Relaxed surfaces of ThTeCl2 (P21/m)

Miller indices refer to the conventional cell with roughly a = 7.8 Å, b = 4.3 Å, c = 7.8 Å, beta = 120.0°. A slab's termination, or an adsorbate's site, needn't be the most stable one. Unless it was free, the lattice is the bulk crystal's, which may come from another functional.

A (10-1) slab (8 Cl, 4 Te and 4 Th atoms), relaxed in r2SCAN+rVV10:
16
Lattice="4.3938 0 0 0 7.7779 0 0 0 27.2788" pbc="T T F"
Cl 1.098 5.639 7.786
Te 1.098 1.128 8.752
Th 3.295 6.721 9.368
Cl 3.295 3.784 9.667
Cl 1.098 5.804 11.096
Th 1.098 2.836 11.42
Te 3.295 0.669 12.017
Cl 3.295 4.189 12.89
Cl 1.098 2.391 14.389
Te 1.098 5.911 15.262
Th 3.295 3.745 15.859
Cl 3.295 0.776 16.183
Cl 1.098 2.797 17.611
Th 1.098 7.637 17.91
Te 3.295 5.452 18.526
Cl 3.295 0.941 19.492

A (100) slab (8 Cl, 4 Te and 4 Th atoms), relaxed in r2SCAN+rVV10:
16
Lattice="4.3938 0 0 0 8.1302 0 0 0 27.3175" pbc="T T F"
Cl 3.295 3.669 7.889
Cl 3.295 6.377 9.325
Te 1.098 1.16 9.383
Th 1.098 4.285 9.659
Th 3.295 0.308 11.453
Cl 1.098 6.438 11.698
Te 3.295 3.494 11.752
Cl 1.098 1.138 13.229
Cl 3.295 6.993 14.089
Cl 3.295 1.692 15.62
Te 1.098 4.636 15.566
Th 1.098 7.822 15.865
Th 3.295 3.846 17.658
Te 3.295 6.971 17.934
Cl 1.098 1.753 17.993
Cl 1.098 4.462 19.429

A (20-1) slab (12 Cl, 6 Te and 6 Th atoms), relaxed in r2SCAN+rVV10:
24
Lattice="4.3938 0 0 0 14.1792 0 0 0 26.6549" pbc="T T F"
Cl 3.295 5.804 7.919
Te 1.098 2.879 8.205
Cl 1.098 13.722 8.898
Th 3.295 1.243 9.789
Th 1.098 5.596 9.769
Cl 3.295 7.626 10.396
Te 3.295 3.997 11.35
Cl 3.295 12.977 11.421
Cl 1.098 1.238 11.742
Te 1.098 10.218 11.778
Cl 1.098 6.651 12.558
Th 3.295 8.528 13.232
Th 1.098 12.938 13.423
Cl 3.295 0.636 14.097
Cl 3.295 6.049 14.913
Te 3.295 11.248 14.877
Cl 1.098 8.489 15.234
Te 1.098 3.29 15.305
Cl 1.098 13.84 16.259
Th 3.295 1.691 16.886
Th 1.098 6.044 16.866
Cl 3.295 7.745 17.757
Te 3.295 4.409 18.45
Cl 1.098 1.484 18.736

A (10-1) slab (12 Cl, 6 Te and 6 Th atoms), relaxed in r2SCAN+rVV10 with the first 10 atoms held:
24
Lattice="4.3938 0 0 0 7.7779 0 0 0 33.8509" pbc="T T F"
Cl 3.295 4.205 12.897
Cl 1.098 2.375 14.382
Te 1.098 5.923 15.297
Th 3.295 3.755 15.853
Cl 3.295 0.772 16.267
Cl 1.098 2.817 17.584
Th 1.098 7.612 17.998
Te 3.295 5.444 18.554
Cl 3.295 1.213 19.469
Cl 1.098 7.162 20.954
Cl 1.098 5.641 7.79
Te 1.098 1.132 8.757
Th 3.295 6.723 9.37
Cl 3.295 3.786 9.675
Cl 1.098 5.807 11.098
Th 1.098 2.838 11.426
Te 3.295 0.671 12.02
Te 1.098 2.918 21.831
Th 3.295 0.751 22.425
Cl 3.295 5.56 22.753
Cl 1.098 7.581 24.176
Th 1.098 4.644 24.48
Te 3.295 2.457 25.094
Cl 3.295 5.726 26.06
